Relaxed structures from a DFT study of interstitial H in amorphous In-Zn oxide (In:Zn = 5:1)

They can include metastable forms and reference structures, such as a clean host or a free molecule. Learned potentials proposed many of the starting structures, and made any amorphous part.

A periodic cell (HIn60O102Zn12, charge +1), relaxed in r2SCAN:
175
Lattice="13.3101 0 0 0 13.3101 0 0 0 13.3101" pbc="T T T"
O 1.946 4.744 0.072
O 4.384 7.259 0.068
O 11.037 9.201 0.12
O 12.066 12.659 0.149
In 2.593 8.698 0.236
In 12.744 10.454 0.427
O 2.816 12.626 0.44
O 6.656 0.307 0.479
In 5.645 2.195 0.537
In 9.815 2.444 0.529
O 3.568 2.15 0.704
Zn 11.132 7.007 0.718
O 0.387 1.918 0.784
In 7.882 5.082 0.783
In 5.771 8.7 0.841
O 7.977 8.767 0.797
O 9.652 11.918 0.932
In 13.297 3.928 1.049
In 3.623 5.579 1.224
O 7.67 3.055 1.318
O 1.189 9.977 1.438
In 2.085 0.974 1.477
O 3.989 9.577 1.639
In 9.506 10.033 1.718
O 9.449 6.099 1.768
O 11.228 3.445 1.861
In 8.022 12.994 1.863
In 2.979 11.323 2.033
O 9.834 1.016 2.136
O 6.607 6.088 2.064
O 2.535 7.29 2.104
In 11.327 12.782 2.094
O 11.829 10.765 2.376
O 11.994 6.727 2.532
O 7.744 11.095 2.633
O 5.383 1.894 2.737
In 8.012 7.551 2.733
O 1.292 12.436 2.733
O 0.913 4.668 2.754
O 6.064 8.623 2.978
O 4.114 4.903 3.1
In 0.766 6.739 3.075
In 10.673 5.028 3.155
O 9.652 8.707 3.243
O 2.077 1.894 3.429
In 7.436 2.707 3.364
In 0.348 10.472 3.442
O 4.457 11.856 3.494
In 3.889 8.427 3.558
O 12.16 0.438 3.742
O 7.524 0.657 3.729
In 10.855 2.093 3.765
In 3.929 2.992 3.769
In 5.926 5.644 3.985
In 6.363 10.53 4.035
In 5.374 0.285 4.141
O 9.252 3.505 4.103
O 2.311 9.809 4.112
O 13.21 8.525 4.205
In 11.23 7.964 4.321
In 0.846 3.423 4.41
In 0.828 0.138 4.486
O 12.095 3.736 4.458
O 6.22 3.735 4.688
O 7.554 6.84 4.705
O 1.792 6.589 4.938
O 10.62 6.024 5.027
O 4.668 6.954 5.046
O 9.722 11.738 5.007
O 4.784 9.633 5.242
O 13.15 11.585 5.263
O 6.382 12.273 5.424
O 10.12 1.14 5.516
O 4.565 1.716 5.503
O 2.658 3.709 5.521
In 3.4 11.197 5.499
O 2.545 13.059 5.542
In 8.316 13.263 5.626
Zn 6.184 8.061 5.834
In 1.413 8.393 5.806
In 11.38 12.665 5.835
O 0.53 1.825 5.858
O 7.288 9.724 5.9
Zn 9.221 2.976 6.133
Zn 11.778 4.747 6.092
In 3.353 5.626 6.12
O 10.167 8.448 6.089
In 8.923 6.604 6.293
In 2.616 1.645 6.429
In 9.249 10.306 6.447
O 7.702 1.779 6.678
In 5.912 2.898 6.675
O 1.982 10.162 6.747
O 8.226 4.687 7.08
Zn 13.302 10.586 7.065
O 10.856 3.375 7.195
O 5.047 4.729 7.173
O 13.081 8.419 7.17
In 6.275 11.056 7.245
Zn 12.361 1.993 7.361
O 12.843 5.434 7.511
O 7.17 7.33 7.45
O 11.326 10.812 7.478
O 4.353 11.788 7.481
O 8.234 12.015 7.46
O 2.634 6.843 7.631
O 11.956 0.151 7.662
H 11.39 6.169 7.788
O 10.472 6.505 8.03
In 11.127 8.678 8.062
O 2.959 1.195 8.353
In 6.506 5.563 8.486
In 0.627 6.939 8.486
O 9.158 9.452 8.5
Zn 7.713 1.332 8.627
O 5.749 1.735 8.615
In 9.663 4.516 8.652
In 2.563 10.569 8.686
O 0.2 2.535 8.838
O 0.446 11.005 9.025
In 4.524 13.288 8.986
Zn 12.86 4.266 9.119
In 7.341 8.476 9.234
O 4.273 9.503 9.187
O 6.716 10.466 9.279
In 11.992 12.093 9.254
In 3.641 7.559 9.407
O 1.722 8.522 9.41
In 8.643 11.395 9.548
O 8.629 2.845 9.622
O 8.302 5.633 9.842
O 5.727 7.148 9.84
O 8.613 0.199 9.876
In 1.739 1.775 9.879
O 11.115 3.899 10.031
O 12.043 8.459 9.968
O 5.762 4.452 10.146
O 3.12 12.051 10.058
Zn 5.01 2.68 10.215
O 0.219 5.733 10.174
In 10.191 1.843 10.607
O 10.625 10.974 10.576
O 5.64 12.672 10.652
O 11.548 0.259 10.757
O 3.217 2.816 10.807
In 0.497 9.339 10.777
In 4.876 10.659 10.866
O 3.142 6.283 10.972
O 8.515 8.61 11.042
In 7.562 3.927 11.136
O 1.214 0.548 11.43
In 10.589 8.85 11.372
Zn 8.541 6.722 11.477
In 7.235 0.211 11.728
In 5.075 5.932 11.693
O 6.375 2.229 11.755
O 8.283 11.585 11.757
In 11.141 4.809 11.87
In 1.207 6.068 11.923
O 0.175 11.009 11.894
In 2.091 12.001 11.907
O 3.004 10.089 11.968
O 10.383 6.788 12.154
In 10.245 12.358 12.203
O 7.095 5.82 12.341
O 5.901 9.688 12.35
O 9.254 0.98 12.397
In 12.808 1.018 12.405
O 11.472 2.627 12.376
Zn 7.778 9.861 12.398
O 0.885 8.049 12.48
Zn 3.142 3.364 12.597
O 9.194 4.088 12.574
O 4.827 4.372 13.213
O 12.597 5.482 13.163

A periodic cell (HIn60O102Zn12, charge +1), relaxed in HSE06:
175
Lattice="13.3101 0 0 0 13.3101 0 0 0 13.3101" pbc="T T T"
O 1.962 4.767 0.082
O 4.394 7.283 0.099
O 11.026 9.221 0.107
O 12.052 12.669 0.126
In 2.586 8.715 0.249
In 12.732 10.458 0.422
O 2.753 12.645 0.428
O 6.668 0.306 0.481
In 5.659 2.184 0.542
In 9.813 2.434 0.533
O 0.42 1.952 0.719
O 3.598 2.131 0.681
Zn 11.107 7.003 0.734
In 7.885 5.075 0.793
O 7.956 8.783 0.807
In 5.753 8.741 0.857
O 9.649 11.917 0.938
In 0 3.941 1.053
In 3.633 5.602 1.227
O 7.665 3.058 1.33
O 1.178 9.989 1.43
In 2.089 1.006 1.459
O 3.965 9.596 1.664
In 9.471 10.043 1.713
O 9.449 6.08 1.779
O 11.236 3.44 1.853
In 8.026 12.998 1.863
In 2.985 11.357 2.01
O 9.839 1.014 2.13
O 6.633 6.072 2.089
O 2.534 7.295 2.134
In 11.332 12.792 2.072
O 11.845 10.793 2.359
O 12.005 6.703 2.534
O 7.737 11.111 2.644
O 5.383 1.895 2.744
In 8.002 7.549 2.731
O 0.896 4.668 2.77
O 1.313 12.429 2.753
O 6.059 8.633 2.974
O 4.132 4.894 3.083
In 0.772 6.73 3.098
In 10.683 5.009 3.153
O 9.659 8.69 3.197
O 2.087 1.909 3.404
In 7.445 2.704 3.368
In 0.348 10.487 3.421
O 4.457 11.873 3.481
In 3.882 8.442 3.566
O 12.184 0.454 3.695
O 7.529 0.662 3.724
In 10.866 2.078 3.767
In 3.932 2.997 3.76
In 5.928 5.64 3.989
In 6.351 10.541 4.033
In 5.378 0.289 4.134
O 9.269 3.479 4.097
O 2.281 9.795 4.143
O 13.173 8.54 4.176
In 11.209 7.95 4.303
In 0.854 3.406 4.407
In 0.824 0.127 4.488
O 12.108 3.716 4.463
O 6.245 3.739 4.681
O 7.556 6.847 4.705
O 10.613 6.018 5.009
O 1.781 6.629 4.979
O 4.667 6.949 5.035
O 9.719 11.722 5.041
O 4.771 9.647 5.211
O 13.143 11.594 5.258
O 6.389 12.284 5.41
O 10.133 1.11 5.504
O 4.567 1.724 5.488
O 2.665 3.72 5.508
In 3.395 11.198 5.51
O 2.552 13.057 5.527
In 8.322 13.259 5.618
O 0.561 1.813 5.848
Zn 6.199 8.059 5.821
In 1.361 8.458 5.754
O 7.271 9.74 5.903
In 11.373 12.638 5.856
Zn 9.234 2.964 6.137
Zn 11.768 4.737 6.093
In 3.362 5.633 6.126
O 10.163 8.443 6.076
In 8.927 6.595 6.29
In 2.631 1.635 6.417
In 9.237 10.29 6.46
O 7.703 1.778 6.674
In 5.917 2.891 6.661
O 1.989 10.17 6.766
O 8.254 4.696 7.088
Zn 13.306 10.606 7.086
O 10.861 3.362 7.206
O 5.083 4.722 7.161
O 13.097 8.419 7.179
In 6.293 11.086 7.24
Zn 12.381 1.974 7.387
O 12.835 5.447 7.505
O 7.181 7.325 7.452
O 11.328 10.799 7.484
O 4.376 11.786 7.478
O 8.238 12.02 7.458
O 11.969 0.127 7.664
O 2.697 6.765 7.702
H 11.398 6.169 7.791
O 10.479 6.505 8.018
In 11.133 8.67 8.054
O 2.948 1.185 8.342
In 0.688 6.915 8.433
In 6.514 5.566 8.491
O 9.164 9.45 8.494
Zn 7.696 1.34 8.633
O 5.728 1.721 8.606
In 9.674 4.515 8.657
In 2.546 10.537 8.711
O 0.21 2.559 8.849
O 0.432 11 9.041
In 4.503 13.273 8.985
Zn 12.858 4.292 9.129
In 7.342 8.486 9.215
O 4.255 9.505 9.248
O 6.724 10.464 9.257
In 11.982 12.082 9.265
In 3.656 7.556 9.441
O 1.722 8.515 9.412
In 8.63 11.399 9.55
O 8.646 2.839 9.633
O 8.306 5.606 9.845
O 5.748 7.151 9.836
O 8.569 0.191 9.888
In 1.742 1.78 9.869
O 11.116 3.932 10.046
O 12 8.477 9.98
O 0.305 5.751 10.139
O 3.097 12.039 10.051
Zn 5.007 2.692 10.21
O 5.777 4.457 10.152
In 10.172 1.837 10.63
O 10.599 10.989 10.574
O 11.518 0.258 10.744
O 5.611 12.668 10.657
O 3.212 2.796 10.814
In 0.467 9.295 10.77
In 4.845 10.675 10.9
O 3.183 6.3 11.009
O 8.507 8.6 11.031
In 7.564 3.917 11.136
O 1.166 0.527 11.375
In 10.565 8.856 11.38
Zn 8.543 6.709 11.464
In 7.215 0.2 11.726
In 5.1 5.934 11.713
O 6.381 2.228 11.764
O 8.273 11.585 11.759
In 11.114 4.796 11.894
In 1.233 6.06 11.911
O 0.176 10.961 11.894
In 2.055 12 11.892
O 3.018 10.131 12.024
O 10.379 6.783 12.169
In 10.222 12.362 12.201
O 7.109 5.801 12.35
O 9.239 0.972 12.405
In 12.796 1.02 12.385
O 11.441 2.601 12.364
O 5.882 9.727 12.378
Zn 7.757 9.851 12.377
O 0.924 8.032 12.467
Zn 3.16 3.379 12.602
O 9.184 4.071 12.586
O 12.61 5.443 13.129
O 4.826 4.395 13.221

A periodic cell (HIn60O102Zn12, charge -1), relaxed in r2SCAN:
175
Lattice="13.3101 0 0 0 13.3101 0 0 0 13.3101" pbc="T T T"
O 1.894 4.688 0.046
O 4.318 7.214 0.046
O 12.164 12.628 0.044
O 12.56 5.555 0.074
In 2.648 8.745 0.203
In 12.756 10.38 0.276
O 6.718 0.354 0.482
In 5.653 2.251 0.526
In 9.848 2.477 0.526
O 11.258 8.791 0.481
O 2.961 12.678 0.491
In 8.035 5.164 0.75
O 8.123 8.792 0.84
O 0.29 1.908 0.936
O 3.543 2.257 0.873
In 5.865 8.527 0.854
O 9.729 11.88 0.865
Zn 11.298 6.89 0.968
In 13.288 3.947 1.175
In 3.519 5.551 1.203
O 7.725 3.144 1.317
O 1.21 9.98 1.309
In 2.042 0.954 1.464
O 4.096 9.527 1.589
In 9.72 10.023 1.8
In 8.126 12.965 1.811
O 9.545 6.091 1.885
O 6.696 6.259 1.93
O 11.23 3.453 1.965
In 3.028 11.291 2.012
In 11.447 12.83 1.972
O 9.9 1.012 2.094
O 2.542 7.28 2.2
O 11.886 10.81 2.282
O 7.849 11.097 2.638
O 5.48 1.936 2.691
O 1.29 12.468 2.674
O 1.049 4.683 2.819
O 12.08 6.602 2.842
In 8.148 7.621 2.787
O 4.215 4.865 2.997
O 6.146 8.645 2.995
In 7.505 2.718 3.348
In 10.716 5.013 3.346
In 0.842 6.764 3.338
O 9.793 8.728 3.377
In 0.378 10.411 3.369
O 4.551 11.878 3.421
O 2.078 1.85 3.465
In 3.896 8.461 3.534
In 3.907 2.957 3.618
O 12.173 0.414 3.733
O 7.59 0.661 3.684
In 10.906 2.091 3.769
In 6.011 5.651 3.82
O 2.442 10.053 3.799
In 5.458 0.291 4.04
In 6.372 10.557 3.961
O 9.296 3.495 4.155
O 13.295 8.567 4.264
In 0.853 0.114 4.463
In 0.879 3.447 4.478
In 11.357 7.941 4.539
O 12.136 3.729 4.589
O 6.3 3.782 4.65
O 7.62 6.785 4.68
O 4.735 6.932 4.879
O 9.674 11.753 4.943
O 10.694 5.993 5.237
O 1.751 6.531 5.223
O 4.772 9.654 5.242
O 13.157 11.543 5.169
O 4.617 1.685 5.394
O 2.774 3.692 5.448
In 3.326 11.133 5.396
O 6.384 12.286 5.394
O 10.135 1.128 5.499
In 8.317 13.286 5.61
In 11.388 12.63 5.697
O 2.489 12.974 5.652
Zn 6.189 8.014 5.778
O 7.256 9.701 5.817
O 0.601 1.817 5.87
In 3.51 5.592 6.042
O 10.047 8.415 6.144
Zn 9.301 2.995 6.172
Zn 11.881 4.803 6.322
In 8.928 6.583 6.345
In 2.692 1.641 6.358
In 9.198 10.315 6.352
O 7.739 1.801 6.65
In 5.936 2.872 6.591
In 1.525 7.949 6.747
O 1.956 10.037 6.711
Zn 13.204 10.369 6.826
O 8.32 4.688 7.107
O 12.799 8.303 7.118
In 6.224 11.015 7.145
O 5.102 4.664 7.163
Zn 12.442 1.98 7.348
O 10.92 3.334 7.257
O 11.267 10.775 7.306
O 3.319 7.096 7.436
O 7.126 7.321 7.441
O 8.142 12.009 7.421
O 12.045 0.12 7.489
O 4.331 11.806 7.536
O 13.262 5.092 7.632
In 10.898 8.763 8.142
O 3.171 1.414 8.277
O 10.664 6.549 8.253
O 8.96 9.512 8.424
In 6.462 5.58 8.484
In 2.512 11.007 8.5
Zn 7.75 1.437 8.606
O 5.811 1.779 8.614
In 9.763 4.613 8.688
In 12.799 6.734 8.823
O 0.397 10.897 8.871
In 4.608 0.048 8.998
O 0.236 2.188 8.983
In 11.977 12.149 9.078
Zn 13.016 3.945 9.248
O 1.315 7.865 9.157
O 6.505 10.377 9.227
In 7.33 8.431 9.279
In 3.469 7.541 9.431
O 3.628 9.611 9.535
In 8.506 11.433 9.486
O 8.648 2.902 9.619
O 8.245 5.67 9.787
O 5.622 7.219 9.844
O 8.457 0.234 9.886
In 1.876 1.398 9.896
O 2.753 12.563 9.911
O 11.136 3.771 10.033
O 11.97 8.48 10.025
Zn 4.981 2.729 10.175
O 5.755 4.479 10.157
O 10.493 11.244 10.155
In 0.602 9.323 10.476
In 10.206 1.869 10.608
O 13.116 5.455 10.552
O 11.627 0.334 10.712
O 5.527 12.593 10.716
O 3.226 2.666 10.833
O 3.107 6.158 10.932
In 4.97 10.522 10.925
O 8.636 8.624 11.027
In 7.571 3.936 11.134
Zn 8.554 6.714 11.413
In 7.228 0.21 11.727
In 5.067 5.937 11.688
In 10.684 8.693 11.677
O 8.245 11.564 11.713
O 1.346 0.674 11.765
O 6.371 2.233 11.75
In 11.317 4.825 11.84
O 0.369 10.907 11.768
In 1.223 6.063 11.922
In 2.165 12.056 11.967
O 10.355 6.669 12.123
In 10.297 12.292 12.062
O 3.258 10.308 12.169
H 11.088 10.443 12.209
O 7.106 5.828 12.326
O 1.075 8.095 12.254
O 6.04 9.39 12.276
O 9.333 0.961 12.378
In 12.805 1.085 12.42
Zn 7.882 9.835 12.448
O 11.533 2.714 12.459
O 9.229 4.09 12.539
Zn 3.12 3.285 12.593
O 4.782 4.365 13.174

A periodic cell (HIn60O102Zn12, charge -1), relaxed in HSE06:
175
Lattice="13.3101 0 0 0 13.3101 0 0 0 13.3101" pbc="T T T"
O 12.128 12.641 0.048
O 1.911 4.733 0.06
O 12.539 5.525 0.088
O 4.337 7.251 0.064
In 2.637 8.779 0.192
In 12.733 10.372 0.298
O 6.733 0.342 0.474
In 5.666 2.22 0.528
In 9.854 2.461 0.527
O 11.248 8.787 0.473
O 2.908 12.655 0.486
O 3.582 2.196 0.786
In 8.039 5.134 0.76
In 5.835 8.616 0.85
O 8.089 8.801 0.839
O 0.354 1.949 0.874
O 9.713 11.867 0.877
Zn 11.297 6.881 0.974
In 13.308 3.959 1.185
In 3.545 5.587 1.208
O 7.721 3.122 1.325
O 1.188 9.976 1.32
In 2.067 0.969 1.455
O 4.057 9.556 1.586
In 9.683 10.014 1.783
In 8.114 12.956 1.817
O 9.548 6.064 1.885
O 11.245 3.422 1.972
O 6.723 6.194 1.972
In 3.007 11.31 2.035
In 11.418 12.813 1.975
O 9.89 1 2.09
O 2.551 7.279 2.24
O 11.88 10.81 2.284
O 5.464 1.928 2.699
O 7.826 11.102 2.65
O 1.292 12.49 2.673
O 1.023 4.693 2.843
O 12.085 6.583 2.845
In 8.121 7.598 2.764
O 4.218 4.858 2.99
O 6.12 8.645 2.97
In 7.506 2.71 3.346
In 10.731 4.988 3.338
O 9.763 8.706 3.334
O 2.107 1.877 3.439
In 0.843 6.769 3.364
In 0.365 10.404 3.373
O 4.56 11.887 3.407
In 3.883 8.467 3.533
O 12.168 0.404 3.717
O 7.58 0.661 3.684
In 3.93 2.971 3.651
In 10.908 2.077 3.769
In 6.002 5.645 3.841
O 2.423 10.065 3.807
In 5.451 0.292 4.046
In 6.353 10.558 3.964
O 9.303 3.474 4.143
O 13.248 8.566 4.243
In 0.849 0.104 4.456
In 0.889 3.428 4.467
In 11.32 7.929 4.486
O 12.147 3.71 4.595
O 6.306 3.774 4.642
O 7.607 6.804 4.681
O 4.732 6.926 4.889
O 9.671 11.743 4.973
O 10.686 5.991 5.214
O 1.769 6.574 5.237
O 4.753 9.654 5.202
O 13.159 11.548 5.167
O 4.623 1.694 5.401
In 3.312 11.12 5.403
O 6.385 12.295 5.391
O 10.137 1.109 5.489
O 2.771 3.701 5.459
O 2.515 12.978 5.6
In 8.318 13.285 5.605
In 11.386 12.614 5.7
O 0.626 1.795 5.843
Zn 6.201 8.011 5.774
O 7.231 9.72 5.834
In 3.509 5.597 6.057
O 10.048 8.413 6.122
Zn 9.314 2.991 6.172
In 2.699 1.625 6.347
Zn 11.878 4.809 6.324
In 8.927 6.579 6.325
In 9.187 10.305 6.363
In 5.945 2.876 6.591
O 7.738 1.804 6.651
O 1.966 10.034 6.736
In 1.534 7.946 6.786
Zn 13.21 10.372 6.844
O 8.359 4.698 7.101
O 5.136 4.674 7.157
O 12.83 8.312 7.165
In 6.236 11.051 7.154
O 10.934 3.331 7.262
O 11.276 10.762 7.309
Zn 12.456 1.961 7.351
O 8.15 12.011 7.413
O 12.056 0.1 7.478
O 3.292 7.058 7.479
O 7.144 7.316 7.451
O 4.339 11.806 7.541
O 13.256 5.129 7.639
In 10.904 8.749 8.12
O 3.148 1.377 8.263
O 10.682 6.554 8.26
O 8.98 9.514 8.421
In 6.469 5.592 8.503
In 2.524 10.989 8.524
Zn 7.736 1.455 8.619
O 5.789 1.782 8.61
In 9.777 4.616 8.687
In 12.807 6.747 8.851
O 0.408 10.909 8.903
In 4.597 0.048 8.996
O 0.261 2.216 8.961
In 11.98 12.152 9.077
Zn 13.021 3.966 9.237
O 1.326 7.881 9.208
O 6.532 10.394 9.22
In 7.334 8.454 9.259
In 3.489 7.554 9.451
O 3.694 9.609 9.499
In 8.513 11.448 9.48
O 8.676 2.89 9.636
O 8.251 5.633 9.786
O 5.65 7.226 9.848
O 8.405 0.222 9.886
In 1.876 1.411 9.887
O 2.766 12.545 9.912
O 11.143 3.798 10.041
O 11.956 8.488 10.029
O 10.488 11.287 10.147
Zn 4.976 2.749 10.179
O 5.771 4.488 10.169
In 0.57 9.323 10.5
In 10.229 1.894 10.636
O 13.142 5.464 10.568
O 11.624 0.352 10.701
O 5.518 12.602 10.708
O 3.21 2.68 10.82
O 3.148 6.179 10.943
In 4.96 10.553 10.915
O 8.624 8.6 11.016
In 7.581 3.921 11.137
Zn 8.557 6.689 11.4
In 7.225 0.204 11.719
O 1.3 0.636 11.703
In 5.093 5.945 11.708
In 10.669 8.673 11.674
O 8.253 11.568 11.708
O 6.377 2.234 11.761
In 11.327 4.821 11.85
O 0.35 10.883 11.806
In 1.265 6.069 11.905
In 2.138 12.048 11.957
O 10.36 6.656 12.104
O 3.226 10.301 12.118
In 10.285 12.301 12.057
H 11.032 10.424 12.201
O 7.123 5.801 12.337
O 1.091 8.081 12.264
O 6.017 9.464 12.288
O 9.336 0.957 12.372
In 12.801 1.076 12.423
O 11.521 2.693 12.449
Zn 7.875 9.829 12.415
Zn 3.133 3.318 12.588
O 9.231 4.069 12.552
O 4.772 4.397 13.181

A periodic cell (HIn60O102Zn12, charge +1), relaxed in r2SCAN:
175
Lattice="13.3101 0 0 0 13.3101 0 0 0 13.3101" pbc="T T T"
O 1.992 4.75 0.084
O 4.388 7.253 0.063
O 11.009 9.224 0.107
In 2.588 8.69 0.234
O 12.063 12.653 0.161
In 12.735 10.454 0.434
O 2.822 12.626 0.434
O 6.646 0.303 0.492
In 5.65 2.193 0.56
In 9.819 2.43 0.555
O 3.571 2.158 0.742
O 0.401 1.908 0.764
In 7.856 5.066 0.806
Zn 11.029 7.111 0.757
In 5.769 8.696 0.843
O 7.966 8.757 0.793
O 9.646 11.943 0.947
In 0.024 3.917 1.034
In 3.653 5.578 1.239
O 7.668 3.042 1.346
O 1.191 9.978 1.434
In 2.085 0.965 1.485
O 3.988 9.573 1.639
In 9.46 10.058 1.704
O 9.428 6.089 1.78
O 11.26 3.443 1.861
In 8.017 13.015 1.882
In 3.002 11.329 2.029
O 6.578 6.095 2.068
O 2.547 7.289 2.104
In 11.325 12.79 2.111
O 9.837 1.028 2.175
O 11.837 10.773 2.382
O 11.999 6.751 2.471
O 7.73 11.109 2.633
In 8.004 7.545 2.743
O 1.316 12.439 2.737
O 5.381 1.891 2.765
O 0.883 4.669 2.762
O 6.07 8.637 2.984
O 4.102 4.899 3.132
In 10.709 5.023 3.143
In 0.766 6.741 3.056
O 9.655 8.705 3.185
O 2.049 1.909 3.437
In 7.452 2.698 3.397
In 0.36 10.476 3.435
O 4.468 11.857 3.506
In 3.903 8.433 3.558
O 12.173 0.45 3.748
O 7.523 0.649 3.757
In 10.875 2.111 3.818
In 3.899 2.983 3.77
In 5.934 5.634 3.996
O 9.26 3.5 4.131
O 2.318 9.805 4.122
In 6.371 10.539 4.054
In 5.368 0.291 4.179
O 13.217 8.523 4.188
In 11.226 7.994 4.278
In 0.786 3.422 4.418
In 0.835 0.13 4.496
O 12.06 3.786 4.554
O 6.236 3.736 4.703
O 7.556 6.835 4.711
O 10.597 6.071 4.943
O 1.805 6.588 4.926
O 4.682 6.966 5.036
O 9.729 11.732 5.027
O 4.79 9.637 5.258
O 13.164 11.575 5.263
O 4.55 1.752 5.515
In 3.399 11.194 5.513
O 6.385 12.277 5.455
O 2.57 13.069 5.536
O 10.142 1.133 5.556
O 2.579 3.73 5.57
In 8.331 13.252 5.649
Zn 6.199 8.066 5.838
In 1.424 8.395 5.779
O 0.517 1.805 5.868
O 7.309 9.726 5.906
In 11.395 12.644 5.851
O 10.166 8.464 6.035
In 3.383 5.636 6.097
Zn 9.236 2.967 6.182
Zn 11.608 4.947 6.239
In 8.923 6.582 6.3
In 2.603 1.655 6.441
In 9.286 10.296 6.49
O 7.71 1.759 6.691
In 5.938 2.912 6.685
O 1.957 10.155 6.756
H 0.738 4.643 7.036
O 8.174 4.639 7.116
Zn 13.284 10.542 7.085
O 10.885 3.388 7.232
O 5.036 4.729 7.174
O 13.094 8.29 7.152
O 13.288 5.158 7.339
In 6.284 11.033 7.258
Zn 12.343 1.985 7.354
O 7.153 7.319 7.448
O 11.348 10.747 7.483
O 4.358 11.772 7.488
O 8.255 11.989 7.486
O 2.668 6.833 7.631
O 11.969 0.131 7.679
O 10.549 6.339 7.753
In 11.103 8.449 8.008
O 2.973 1.178 8.353
In 6.517 5.547 8.483
In 0.684 6.94 8.487
O 9.195 9.379 8.514
Zn 7.724 1.354 8.646
O 5.757 1.738 8.626
In 9.702 4.593 8.661
In 2.569 10.563 8.693
O 0.259 2.526 8.8
O 0.448 10.973 9.045
In 4.543 13.28 8.983
Zn 12.884 4.193 9.25
In 7.369 8.444 9.238
O 4.287 9.504 9.184
O 6.739 10.437 9.285
In 11.981 12.054 9.252
In 3.67 7.556 9.411
O 1.75 8.524 9.421
O 8.657 2.87 9.628
In 8.646 11.384 9.564
O 8.612 0.203 9.888
In 1.759 1.729 9.888
O 8.323 5.67 9.864
O 5.739 7.136 9.855
O 12.035 8.411 9.943
O 11.13 3.925 10.062
O 5.776 4.444 10.149
O 0.256 5.737 10.109
O 3.125 12.051 10.062
Zn 5.019 2.673 10.23
In 10.18 1.829 10.618
O 10.618 10.967 10.585
O 5.656 12.66 10.646
O 11.541 0.243 10.755
O 3.223 2.788 10.826
In 0.476 9.322 10.762
In 4.881 10.655 10.869
O 3.146 6.26 10.958
In 7.575 3.931 11.137
O 8.518 8.608 11.061
In 10.591 8.852 11.343
O 1.201 0.518 11.428
Zn 8.539 6.732 11.524
In 7.233 0.211 11.741
In 5.079 5.92 11.696
O 6.384 2.231 11.767
O 8.284 11.585 11.768
In 11.107 4.797 11.925
In 1.216 6.048 11.913
O 0.168 10.985 11.898
In 2.087 11.978 11.91
O 3.015 10.083 11.975
O 10.388 6.794 12.196
In 10.243 12.356 12.213
O 9.244 0.972 12.418
In 12.8 1.003 12.404
O 11.449 2.599 12.377
O 7.095 5.809 12.356
O 5.898 9.693 12.358
Zn 7.772 9.86 12.396
O 0.894 8.033 12.46
Zn 3.161 3.354 12.612
O 9.182 4.076 12.607
O 12.688 5.405 13.063
O 4.854 4.361 13.23
